Relaxed crystal structures

RbWN2 (Fd-3m), relaxed in r2SCAN:
{"group": "Fd-3m", "origin": 2, "cell": {"a": 8.682}, "sites": [["Rb", "8a", 0.125, 0.125, 0.125], ["W", "8b", 0.375, 0.375, 0.375], ["N", "16d", 0.5, 0.5, 0.5]]}

ZnMoN2 (P63/mmc), relaxed in r2SCAN:
{"group": "P6_3/mmc", "cell": {"a": 2.904, "c": 10.809}, "sites": [["Zn", "2a", 0, 0, 0], ["Mo", "2b", 0, 0, 0.25], ["N", "4f", "1/3", "2/3", 0.1304]]}

BeCrN2 (P63mc), relaxed in r2SCAN:
{"group": "P6_3mc", "cell": {"a": 2.683, "c": 9.716}, "sites": [["Be", "2b", "1/3", "2/3", 0.9498], ["Cr", "2a", 0, 0, 0.236], ["N", "2b", "1/3", "2/3", 0.1173], ["N", "2b", "1/3", "2/3", 0.3679]]}

ZnReN2 (P63/mmc), relaxed in r2SCAN:
{"group": "P6_3/mmc", "cell": {"a": 2.801, "c": 12.645}, "sites": [["Zn", "2a", 0, 0, 0], ["Re", "2b", 0, 0, 0.25], ["N", "4f", "1/3", "2/3", 0.1495]]}

CoFeN2 (I-42d), relaxed in r2SCAN:
{"group": "I-42d", "cell": {"a": 4.298, "c": 8.893}, "sites": [["Fe", "4a", 0, 0, 0], ["Co", "4b", 0, 0, 0.5], ["N", "8d", 0.2498, 0.25, 0.125]]}
